Relaxed structures: amorphous Ge34S41Se25

A learned potential made each cell by melting and quenching, and DFT then relaxed it at 0 K.

A cell of the glass, with its volume free (Ge34S41Se25), relaxed in r2SCAN+rVV10:
100
Lattice="14.4228 0 0 0 14.4228 0 0 0 14.4228" pbc="T T T"
S 12.598 5.918 0.207
Ge 10.425 5.63 0.403
S 9.805 7.771 0.559
Ge 5.711 11.681 0.867
Ge 12.015 7.963 1.037
S 0.08 12.484 1.018
Ge 3 9.403 1.164
Ge 8.551 13.915 1.163
S 7.162 10.027 1.28
Ge 3.804 5.556 1.39
Se 10.405 12.45 1.426
S 3.676 11.434 1.732
Ge 12.905 14.01 1.707
Se 4.882 7.729 1.781
Ge 13.744 10.555 1.852
Se 1.845 1.29 1.952
S 8.975 1.521 1.979
Se 6.346 13.611 2.009
S 1.715 5.278 2.08
Se 1.137 8.767 2.303
S 4.753 3.883 2.499
Se 9.585 4.741 2.499
Ge 2.585 3.346 2.874
Se 13.397 3.716 3.137
S 12.568 7.781 3.17
Ge 10.641 12.478 3.867
Ge 11.263 4.171 4.053
Se 12.723 13.472 4.148
Ge 8.679 1.22 4.181
Ge 12.872 9.899 4.194
S 10.543 10.346 4.308
S 6.571 1.828 4.749
S 2.125 3.002 5.019
Se 8.747 13.413 4.951
Ge 0.165 4.085 5.179
S 3.467 11.816 5.186
Se 10.439 2.305 5.322
Se 4.011 9.644 5.415
S 0.851 6.224 5.503
Se 7.858 5.082 5.665
Se 11.545 5.899 5.705
S 4.514 6.76 6.303
Ge 6.916 3.095 6.571
S 7.596 8.65 6.595
S 14.409 11.778 6.702
Se 13.571 2.778 6.89
Ge 6.686 6.646 6.974
Se 3.675 0.426 7.068
Se 12.513 8.502 7.128
Ge 5.722 9.798 7.095
Ge 4.007 12.536 7.199
S 4.851 3.512 7.358
Ge 0.073 7.152 7.387
S 6.159 11.935 7.499
Ge 12.252 4.619 7.595
Ge 12.961 10.649 7.994
Se 10.694 11.319 8.046
S 7.759 1.653 8.067
S 1.67 8.522 8.103
Se 11.309 0.619 8.254
Ge 3.618 7.449 8.251
Ge 0.878 12.227 8.686
Se 10.301 4.443 8.91
Ge 9.707 2.186 9.039
S 2.992 11.619 8.98
Se 13.76 5.717 9.079
S 6.978 6 9.1
S 5.008 8.972 9.068
Ge 2.714 0.585 9.252
Ge 5.242 4.619 9.255
S 0.596 14.352 9.263
Ge 10.567 13.175 9.504
S 3.373 5.787 9.702
S 13.976 10.957 9.963
S 2.445 2.665 10.055
S 8.4 13.121 10.105
Se 4.287 14.223 10.832
S 5.884 3.448 11.03
S 9.114 1.936 11.175
S 12.542 3.284 11.159
Ge 4.141 2.098 11.404
S 11.464 13.143 11.565
Ge 9.316 12.8 12.129
Ge 10.649 3.041 12.357
Se 6.811 7.882 12.569
Se 9.499 10.513 12.72
Se 0.528 0.399 12.809
Ge 13.562 2.332 12.904
S 5.83 11.622 13.046
S 9.38 4.76 13.052
S 3.192 9.068 13.371
S 8.296 14.317 13.41
Ge 7.335 10.027 13.463
S 4.009 2.153 13.639
S 4.187 5.477 13.603
S 0.675 3.747 13.684
Ge 4.816 7.599 13.734
Ge 1.846 1.892 14.077
Se 11.617 1.948 14.227
S 12.83 9.678 14.367

A cell of the glass, with its volume free (Ge34S41Se25), relaxed in r2SCAN+rVV10:
100
Lattice="14.3433 0 0 0 14.3433 0 0 0 14.3433" pbc="T T T"
Ge 8.855 14.209 0.291
Se 11.111 13.763 0.496
S 2.699 5.577 0.721
Se 1.28 9.283 0.707
Se 1.935 13.377 0.708
S 3.784 12.204 0.942
Ge 3.047 7.75 1.118
Se 8.214 1.938 1.272
Se 6.89 6.274 1.351
Se 14.206 2.071 1.549
Ge 13.39 4.326 1.55
S 10.306 10.362 1.626
S 7.616 12.843 1.633
S 5.907 4.46 2.063
Se 4.734 0.707 2.622
Ge 3.883 5.247 2.596
Ge 10.4 12.55 2.584
Ge 7.083 0.416 2.701
Se 13.085 11.672 2.731
S 11.503 4.179 2.779
S 0.14 5.66 3.041
Se 3.815 7.498 3.359
S 7.167 9.53 3.425
Ge 9.413 9.502 3.429
Ge 7.463 7.308 3.457
S 9.698 7.302 3.654
Ge 13.763 1.479 3.832
S 2.963 3.775 3.999
Se 13.186 8.528 4.111
S 1.125 0.045 4.217
Se 11.525 0.845 4.345
Ge 4.506 2.213 4.431
Ge 12.986 4.664 4.374
Se 2.052 10.71 4.392
Ge 0.326 12.353 4.41
S 8.055 14.17 4.645
Ge 12.311 10.602 4.774
S 6.5 3.033 4.959
S 6.419 6.291 5.141
S 14.208 3.039 5.319
S 10.145 10.629 5.26
S 5.291 12.36 5.318
Ge 7.492 1.412 6.1
S 12.047 5.655 6.119
S 3.485 1.349 6.199
Se 1.291 6.563 6.248
Ge 13.416 7.411 6.17
Ge 3.556 11.212 6.158
S 13.422 11.895 6.214
Ge 11.025 1.411 6.664
Ge 7.949 6.246 6.812
Se 4.443 9.077 6.766
Ge 4.725 13.937 6.804
S 9.178 2.664 6.852
S 10.42 13.643 7.109
Ge 2.583 7.94 7.685
S 12.524 8.566 7.845
S 6.51 0.443 7.866
Se 6.499 4.682 8.017
Se 3.14 12.64 8.03
Se 12.272 2.833 8.13
S 1.608 3.14 8.8
S 14.183 14.255 8.78
S 3.613 6.427 8.979
S 1.516 9.402 8.974
S 12.033 11.583 9.224
Ge 10.412 13.227 9.272
Ge 14.029 8.236 9.467
Ge 1.956 5.171 9.717
S 14.214 6.028 9.719
S 8.502 12.22 9.699
Ge 12.764 1.224 9.778
S 9.811 8.877 9.885
Ge 7.453 5.365 10.035
Ge 14.327 12.246 9.999
S 9.69 5.211 10.053
S 6.747 7.492 10.327
S 10.868 0.469 10.718
Ge 11.368 10.121 10.829
Ge 1.616 2.453 10.938
Se 2.902 0.501 11.316
S 13.246 9.047 11.404
Ge 8.382 8.379 11.55
Se 13.677 2.249 11.779
Se 2.606 4.397 11.857
Ge 8.75 11.944 11.912
S 7.086 4.252 11.958
Ge 12.31 4.609 12.049
S 2.781 11.356 12.018
Ge 9.212 4.915 12.237
Se 13.754 13.018 12.304
Se 7.277 10.245 12.575
S 10.819 11.349 12.587
S 8.063 13.964 12.562
Ge 1.699 13.22 12.664
S 10.57 3.533 13.27
Se 9.384 7.093 13.266
Se 13.661 5.466 13.895
Se 4.688 8.717 14.032
Ge 3.102 10.463 14.046

A cell of the glass, with its volume free (Ge34S41Se25), relaxed in r2SCAN+rVV10:
100
Lattice="14.2715 0 0 0 14.2715 0 0 0 14.2715" pbc="T T T"
S 10.523 3.764 0.04
Se 14.117 5.588 0.448
Se 13.848 12.672 0.43
Ge 12.118 11.073 0.517
Ge 11.009 1.657 0.576
Ge 9.538 13.367 0.613
S 6.048 1.528 0.746
Se 4.46 5.447 0.851
S 7.512 7.982 0.985
Se 3.933 12.777 1.014
Ge 12.399 4.161 1.23
Se 12.703 8.925 1.324
Ge 6.122 13.572 1.293
S 13.043 2.021 1.429
S 10.384 11.65 1.761
S 9.483 0.848 1.988
Ge 0.178 12.437 2.698
Se 1.677 10.592 3.041
S 11.906 5.189 3.097
S 1.008 0.175 3.18
Ge 3.694 11.795 3.166
S 5.295 10.248 3.434
S 7.049 13.53 3.355
Se 1.231 3.483 3.498
S 2.802 6.894 3.909
S 4.803 3.63 4.084
S 8.57 9.963 4.069
Se 12.641 11.987 4.18
Se 6.96 6.872 4.301
Ge 6.922 11.466 4.324
Ge 13.562 4.451 4.489
Ge 2.926 4.815 4.579
S 8.151 3.349 4.911
Se 3.936 13.251 5.006
Ge 6.389 4.735 5.199
Ge 1.676 13.824 5.223
Se 12.437 2.659 5.629
Se 11.266 8.12 5.608
S 13.837 6.213 5.72
S 9.251 0.31 5.95
Ge 14.203 12.199 5.951
Ge 1.882 7.117 6.104
Ge 9.444 9.538 6.099
Ge 6.538 7.526 6.536
S 0.559 10.146 6.546
S 6.689 11.931 6.517
Ge 7.828 1.932 6.573
S 4.64 8.776 6.606
S 1.733 1.224 6.746
S 2.751 5.007 6.741
S 5.626 1.502 6.806
S 10.384 11.394 6.927
Ge 8.666 12.784 7.125
Se 6.249 5.381 7.486
S 13.214 13.337 7.609
Ge 12.39 3.677 7.73
S 8.108 8.663 7.67
Ge 11.693 7.286 7.811
S 10.828 5.243 8.12
Ge 0.909 14.106 8.298
S 13.832 7.45 8.433
S 0.157 4.038 8.632
Ge 1.206 10.535 8.647
Se 8.466 2.797 8.692
Se 2.588 12.455 8.692
Ge 4.467 8.986 8.806
Se 5.334 0.633 8.882
S 11.775 1.995 9.142
S 10.867 8.582 9.487
S 2.337 8.786 9.463
Se 8.658 13.074 9.477
Ge 7.647 0.899 9.769
S 5.577 7.398 9.937
Se 5.428 10.876 9.901
Ge 13.027 8.754 10.048
Ge 13.688 2.554 10.089
S 13.788 10.857 10.057
Se 0.795 0.667 10.512
Ge 3.635 1.999 10.474
Ge 6.045 9.109 11.343
Se 2.223 5.565 11.668
Se 5.438 3.516 11.823
Se 4.339 14.245 11.804
S 7.988 1.213 11.943
S 8.184 9.502 11.862
Se 13.798 7.694 12.019
S 13.126 3.413 12.063
S 7.18 6.118 12.51
S 11.407 10.538 12.724
Ge 5.935 1.361 12.809
Ge 0.679 4.27 12.956
S 10.517 6.883 13.132
Ge 3.64 4.391 13.166
Ge 8.503 7.767 13.245
Se 4.542 8.829 13.162
S 10.894 14.265 13.331
Ge 12.055 8.48 13.36
S 2.208 2.775 13.737
Se 7.505 12.438 14.035
Ge 5.838 7.059 14.061

A cell of the glass, with its volume free (Ge34S41Se25), relaxed in r2SCAN+rVV10:
100
Lattice="14.4452 0 0 0 14.4452 0 0 0 14.4452" pbc="T T T"
Ge 4.027 0.224 0.012
S 10.986 4.017 0.218
S 3.784 8.075 0.153
Ge 9.789 11.191 1.098
Ge 9.088 2.937 1.204
Se 11.804 12.401 1.229
S 5.636 5.235 1.3
S 6.801 9.021 1.308
S 0.718 9.007 1.613
Ge 0.274 6.818 1.74
Se 13.568 3.019 1.852
Ge 3.972 6.649 1.852
S 8.128 12.347 1.997
S 4.891 0.385 2.062
S 10.338 9.315 2.188
S 1.113 14.105 2.278
Se 10.214 0.958 2.426
Se 2.058 5.41 2.491
S 12.77 6.562 2.793
Ge 8.309 8.743 2.911
Ge 0.444 1.598 3.209
Ge 3.079 0.092 3.323
Ge 6.452 5.85 3.28
S 8.548 6.606 3.47
Ge 12.955 4.503 3.611
S 4.948 7.432 3.756
Ge 8.538 11.958 4.135
Se 2.472 2.207 4.213
Ge 10.913 1.74 4.447
S 13.165 0.781 4.641
S 6.501 4.026 4.577
Se 0.07 11.517 4.579
S 10.717 12.281 4.619
Se 10.902 4.1 4.696
S 3.671 12.91 4.717
S 7.817 9.926 4.757
Se 1.594 7.874 5.046
S 7.246 13.543 5.007
S 0.215 4.405 5.072
Ge 1.768 12.558 5.851
Ge 0.685 9.744 6.06
Se 3.35 4.893 6.315
S 10.048 1.128 6.417
Ge 5.685 4.942 6.443
Ge 10.566 13.399 6.55
Ge 13.806 0.645 6.83
S 1.498 0.089 6.926
S 6.519 6.992 6.908
Ge 13.759 4.618 7.076
Ge 2.785 7.151 7.113
Ge 7.112 12.846 7.1
S 13.249 9.298 7.219
S 2.135 10.931 7.324
S 11.985 5.92 7.387
Se 5.625 11.028 7.513
Se 12.627 13.257 7.711
Se 9.193 12.227 8.047
Se 13.331 2.566 8.164
Se 6.688 3.766 8.268
S 0.785 5.984 8.254
Ge 13.413 7.383 8.322
Se 6.048 0.054 8.393
Ge 6.807 6.039 8.916
Ge 5.26 12.466 9.356
S 8.685 6.635 9.939
S 14.115 11.081 9.96
Se 4.8 6.608 10.083
Se 0.349 0.339 10.399
S 3.358 12.895 10.427
Se 12.732 7.583 10.555
S 3.963 2.862 10.66
S 11.615 2.618 11.2
Se 6.503 11.685 11.229
Ge 13.83 12.851 11.302
Ge 4.874 4.733 11.511
Ge 13.893 9.445 11.475
S 0.467 3.709 11.709
Se 11.498 12.869 11.743
Ge 13.636 1.883 11.792
Ge 7.85 6.49 12.028
Se 1.756 9.264 12.039
S 6.971 4.425 12.236
Ge 4.769 12.942 12.199
S 6.566 8.298 12.343
Ge 2.522 3.12 12.37
Se 5.717 0.57 12.88
S 3.396 5.028 13.149
S 12.539 9.532 13.254
S 0.189 12.436 13.348
Ge 11.148 2.226 13.38
S 9.086 10.779 13.473
Ge 12.531 11.742 13.568
Se 9.461 6.909 13.715
S 13.086 1.108 13.801
Se 9.122 1.182 13.798
Ge 8.061 8.815 13.918
S 0.268 6.426 13.979
Se 2.072 1.526 14.079
Ge 1.593 8.221 14.121
S 3.638 12.474 14.052

A cell of the glass, with its volume free (Ge34S41Se25), relaxed in r2SCAN+rVV10:
100
Lattice="14.1885 0 0 0 14.1885 0 0 0 14.1885" pbc="T T T"
Ge 2.902 8.849 0.021
S 6.479 4.315 0.131
Se 3.945 2.458 0.256
S 8.391 1.123 0.888
Se 0.476 1.117 0.998
Se 3.62 6.785 0.98
S 11.547 3.031 1.26
Ge 0.946 5.619 1.304
S 1.499 9.829 1.454
Ge 10.185 4.79 1.732
S 3.689 12.827 1.674
Se 9.837 12.321 2.38
Se 7.531 12.049 2.626
Ge 2.966 10.979 2.685
S 2.141 4.251 2.768
S 8.295 4.365 2.797
Ge 8.454 2.128 2.883
Ge 1.204 2.255 2.96
S 11.472 6.009 3.126
Se 12.778 9.826 3.123
Ge 3.57 7.706 3.225
S 4.696 9.625 3.169
S 9.222 8.829 3.415
S 6.456 1.547 3.679
Ge 10.598 10.548 3.765
S 13.29 13.282 4.008
Se 10.439 1.674 4.097
S 1.49 7.706 4.061
S 2.475 0.817 4.17
Ge 6.933 13.648 4.312
Se 13.649 2.473 4.566
Ge 10.206 7.218 4.611
Ge 13.996 11.289 4.561
S 4.504 6.338 4.731
S 2.052 11.299 4.674
S 4.996 12.86 5.08
Ge 0.52 0.44 5.207
Ge 2.484 6.548 5.679
Se 8.341 6.487 5.86
S 10.387 11.208 5.916
S 8.336 13.59 6.009
S 11.835 7.657 6.134
Ge 9.402 1.37 6.212
Se 11.624 4.43 6.205
S 1.441 4.771 6.501
S 7.988 3.035 6.74
Ge 11.77 9.773 6.825
Se 13.96 10.565 6.853
Ge 9.432 4.718 7.053
Ge 12.703 1.777 7.198
Ge 5.455 12.55 7.257
Se 6.985 10.715 7.512
Se 0.274 14.174 7.475
Se 2.498 7.881 7.704
S 3.169 2.178 7.834
S 10.669 0.835 7.909
Se 5.432 5.19 7.885
Ge 5.071 7.659 8.065
Se 3.23 12.406 8.087
S 6.125 0.155 8.381
Ge 12.247 4.717 8.521
Ge 1.352 5.835 8.482
S 8.492 11.907 8.638
Ge 3.937 0.342 8.884
S 13.513 6.538 9.05
S 13.37 2.95 9.137
Ge 4.044 3.777 9.142
S 11.345 9.606 9.227
Se 10.057 5.153 9.324
S 8.46 8.312 9.885
S 0.622 10.69 9.897
Ge 9.2 10.368 10.055
S 11.969 13.129 10.125
S 2.391 4.911 10.189
Se 4.598 8.264 10.426
Ge 12.687 11.064 10.422
Se 5.265 2.752 10.991
S 7.204 5.528 11.088
Ge 3.756 0.847 11.249
Ge 6.697 7.712 11.189
Se 8.738 0.689 11.274
Se 1.522 1.416 11.599
Ge 10.476 13.358 11.818
Se 9.792 2.683 11.954
Ge 0.767 10.361 12.122
Se 9.477 11.195 12.252
S 1.58 8.324 12.503
S 12.743 10.383 12.539
Se 5.107 13.524 12.52
Ge 4.524 4.41 13.066
S 1.471 12.254 13.064
Ge 7.663 5.816 13.274
S 7.002 7.992 13.373
S 0.825 4.487 13.493
S 4.573 10.148 13.532
S 11.53 14.089 13.65
Ge 1.728 2.476 13.742
Ge 3.603 12.151 13.716
Se 9.981 5.852 13.79
Ge 10.286 1.76 14.09

A cell of the glass, with its volume free (Ge34S41Se25), relaxed in r2SCAN+rVV10:
100
Lattice="14.2104 0 0 0 14.2104 0 0 0 14.2104" pbc="T T T"
S 12.952 8.343 0.013
S 4.082 8.872 0.138
S 4.693 12.19 0.241
S 4.657 1.982 0.42
Ge 9.282 0.623 0.789
Se 8.676 3.009 0.939
S 7.431 13.634 1.175
S 11.889 7.232 1.376
S 10.296 10.939 1.448
Ge 5.924 3.543 1.577
Ge 4.848 10.335 1.633
Se 12.118 12.201 1.778
S 13.895 4.202 2.314
S 6.938 10.348 2.3
S 5.7 7.041 2.634
Ge 13.293 6.296 2.846
Se 10.42 0.507 2.855
Se 3.383 4.382 2.929
Se 3.743 14.199 2.88
Ge 8.901 2.299 3.24
S 0.959 7.443 3.244
S 9.212 7.92 3.169
S 3.389 10.458 3.318
Ge 10.302 9.871 3.405
Se 6.587 1.611 3.602
Ge 7.092 8.526 3.582
Ge 1.21 3.862 3.911
Se 12.539 9.794 4.111
S 0.836 1.697 4.29
Ge 4.603 5.921 4.292
Ge 4.045 12.341 4.33
S 11.962 6.082 4.635
Ge 2.834 0.931 4.848
S 9.527 3.72 4.812
S 9.296 11.252 4.864
Se 6.238 12.577 5.113
Ge 1.285 6.898 5.393
S 6.238 5.025 5.541
Ge 6.007 2.815 5.59
Ge 12.208 8.059 5.649
Se 3.544 7.403 5.783
S 6.771 8.619 5.77
S 0.873 4.758 5.887
Se 2.359 13.004 5.924
Se 9.875 0.127 5.957
S 3.891 2.358 6.201
Ge 6.282 10.693 6.547
Ge 9.338 2.36 6.608
Se 14.204 8.149 6.926
Ge 9.818 10.513 6.917
Se 10.36 8.215 7.125
S 7.215 2.246 7.371
Se 4.165 10.258 7.387
S 13.122 0.532 7.544
S 11.585 11.528 7.845
Ge 11.16 13.723 7.838
Se 10.839 3.509 8.01
Se 7.926 11.059 8.235
Ge 3.119 12.245 8.423
S 5.014 13.601 8.751
Se 1.829 1.824 8.923
Se 2.363 8.217 9.05
S 3.694 4.766 9.296
S 9.97 0.089 9.617
Ge 14.007 0.795 9.576
S 0.093 5.089 9.803
Ge 10.656 2.192 9.997
Ge 1.899 3.835 10.198
S 0.072 12.855 10.201
Ge 3.687 6.752 10.361
Ge 0.801 7.109 10.485
S 13.349 8.516 10.674
Se 5.902 7.302 10.844
Ge 4.857 13.108 10.879
Se 4.659 10.731 10.955
Se 12.788 2.128 11.071
Ge 9.529 5.385 11.064
S 9.258 3.002 11.447
Ge 9.912 10.953 11.445
S 5.858 3.433 11.552
S 10.032 8.614 11.618
S 6.707 13.932 11.826
S 2.296 6.814 12.142
Ge 1.127 12.948 12.163
Se 3.147 14.194 12.16
Ge 11.955 7.689 12.259
S 2.039 3.293 12.402
Se 11.674 5.394 12.357
Ge 6.273 5.497 12.375
S 12.111 11.145 12.421
Se 10.396 0.107 13.033
Ge 4.185 3.434 13.018
S 1.42 10.857 12.966
Ge 3.619 10.649 13.061
S 8.004 10.652 13.139
Se 8.339 5.848 13.27
Ge 7.001 12.5 13.508
Ge 12.203 12.88 13.699
S 14.143 14.044 13.711
S 4.677 5.422 13.987
